Relaxed structures: P4/mmm MnAl(101) on I4/mmm HfH2(101)

2 cells of MnAl(101) on 5 of HfH2(101), with [010] along [10-1]; the film is strained by −1.1% and −4.0% in the plane and +2.8% along its normal. The learned potential PET-MAD placed the film on the substrate, for up to three pairs of terminations. DFT then relaxed up to 6 Å on each side of the interface, with the rest of the substrate held and the rest of the film rigid, and the same atoms of each slab alone.

The interface (24 Al, 40 H, 20 Hf and 24 Mn atoms), relaxed in r2SCAN+rVV10:
108
Lattice="-4.6813 2.9256 0 -6.9117 -5.8513 0 0 0 35.84" pbc="T T F"
H -5.922 -4.435 6.529
H -7.349 -1.51 6.529
H -4.094 -1.51 6.529
H -5.52 1.416 6.529
H -2.265 1.416 6.529
Hf -7.522 -3.441 7.34
Hf -4.267 -3.441 7.34
Hf -5.694 -0.515 7.34
Hf -2.439 -0.515 7.34
Hf -3.865 2.41 7.34
H -9.168 -2.415 8.026
H -5.913 -2.415 8.026
H -7.34 0.511 8.026
H -4.085 0.511 8.026
H -0.83 0.511 8.026
H -7.753 -3.295 9.357
H -4.498 -3.295 9.357
H -5.925 -0.37 9.357
H -2.67 -0.369 9.357
H -4.096 2.556 9.357
Hf -9.382 -2.277 10.093
Hf -6.128 -2.277 10.093
Hf -2.873 -2.277 10.093
Hf -4.299 0.648 10.093
Hf -1.044 0.648 10.093
H -6.324 -4.187 10.762
H -7.75 -1.261 10.762
H -4.495 -1.261 10.762
H -5.922 1.664 10.762
H -2.667 1.664 10.762
H -8.167 -5.049 12.104
H -9.6 -2.134 12.103
H -6.358 -2.111 12.121
H -3.123 -2.104 12.128
H -4.536 0.806 12.122
Hf -6.544 -4.019 12.783
Hf -8.013 -1.066 12.783
Hf -4.761 -1.08 12.824
Hf -1.518 -1.088 12.786
Hf -2.903 1.81 12.784
H -8.166 -3.006 13.427
H -4.523 2.823 13.427
H -4.93 -2.995 13.515
H -6.372 -0.074 13.513
H -3.115 -0.086 13.521
H -6.684 -3.895 14.811
H -8.145 -0.96 14.827
H -1.668 -0.998 14.836
H -3.063 1.896 14.817
H -4.855 -1.01 14.871
Hf -6.938 -5.822 15.452
Hf -8.347 -2.88 15.454
Hf -6.494 0.013 15.616
Hf -5.067 -2.91 15.655
Hf -3.249 0.021 15.67
H -6.71 -1.917 16.007
H -4.848 1.064 16.012
H -8.431 -4.765 16.18
H -9.96 -2.003 16.174
H -3.397 -1.918 16.226
Mn -7.818 -4.241 17.963
Mn -10.142 -2.709 17.951
Mn -3.218 -1.985 18.082
Al -7.808 -1.594 18.07
Al -5.571 1.989 18.129
Mn -5.468 -0.576 18.206
Al -5.523 -3.084 18.381
Al -3.214 0.609 18.398
Al -8.801 -3.153 20.239
Al -6.454 -4.614 20.299
Al -6.507 0.534 20.338
Mn -6.492 -2.013 20.422
Al -4.152 -0.954 20.387
Mn -8.794 -0.593 20.404
Mn -1.823 0.157 20.422
Mn -4.22 1.623 20.426
Mn -7.399 -3.497 22.52
Mn -9.73 -2.041 22.523
Al -5.077 -2.402 22.567
Mn -2.76 -1.3 22.561
Al -7.416 -0.93 22.577
Al -0.447 -0.198 22.576
Mn -5.11 0.161 22.566
Al -2.791 1.26 22.562
Mn -8.296 -4.941 24.751
Al -5.983 -3.844 24.751
Mn -10.636 -3.478 24.751
Mn -3.67 -2.747 24.751
Al -8.323 -2.381 24.751
Mn -6.01 -1.284 24.751
Al -3.697 -0.187 24.751
Al -6.038 1.276 24.751
Al -6.865 -5.255 26.998
Al -9.205 -3.792 26.998
Mn -6.892 -2.695 26.998
Al -4.579 -1.598 26.998
Mn -9.233 -1.232 26.998
Mn -2.266 -0.501 26.998
Al -6.92 -0.135 26.998
Mn -4.606 0.962 26.998
Mn -7.774 -4.106 29.246
Al -5.461 -3.009 29.246
Mn -10.115 -2.643 29.246
Mn -3.148 -1.912 29.246
Al -7.801 -1.546 29.246
Mn -5.488 -0.449 29.246
Al -3.175 0.648 29.246
Al -5.516 2.111 29.246

The strained slab of P4/mmm MnAl(101) alone (24 Al and 24 Mn atoms), relaxed in r2SCAN+rVV10:
48
Lattice="-4.6813 2.9256 0 -6.9117 -5.8513 0 0 0 25.6" pbc="T T F"
Al -5.664 -2.861 7.215
Al -8.005 -1.398 7.215
Al -1.038 -0.667 7.215
Al -3.379 0.796 7.215
Mn -7.983 -3.968 7.355
Mn -10.324 -2.505 7.355
Mn -3.357 -1.773 7.355
Mn -5.697 -0.311 7.355
Al -6.552 -4.282 9.549
Mn -4.245 -3.196 9.549
Al -8.892 -2.819 9.549
Mn -6.585 -1.733 9.549
Al -4.266 -0.625 9.549
Mn -1.959 0.461 9.549
Al -6.607 0.838 9.549
Mn -4.3 1.924 9.549
Mn -7.518 -3.22 11.74
Al -5.203 -2.122 11.722
Mn -9.858 -1.757 11.74
Mn -2.892 -1.026 11.74
Al -7.544 -0.659 11.722
Al -0.577 0.072 11.722
Mn -5.232 0.437 11.74
Al -2.918 1.535 11.722
Mn -8.425 -4.669 13.924
Al -6.112 -3.572 13.924
Mn -10.765 -3.207 13.924
Mn -3.798 -2.475 13.924
Al -8.452 -2.109 13.924
Mn -6.139 -1.012 13.924
Al -3.826 0.085 13.924
Al -6.167 1.548 13.924
Al -6.993 -4.983 16.172
Mn -4.68 -3.886 16.172
Al -9.334 -3.521 16.172
Mn -7.021 -2.423 16.172
Al -4.708 -1.326 16.172
Mn -2.395 -0.229 16.172
Al -7.048 0.137 16.172
Mn -4.735 1.234 16.172
Mn -7.903 -3.834 18.419
Al -5.59 -2.737 18.419
Mn -10.243 -2.372 18.419
Mn -3.277 -1.64 18.419
Al -7.93 -1.275 18.419
Al -0.964 -0.543 18.419
Mn -5.617 -0.177 18.419
Al -3.304 0.92 18.419
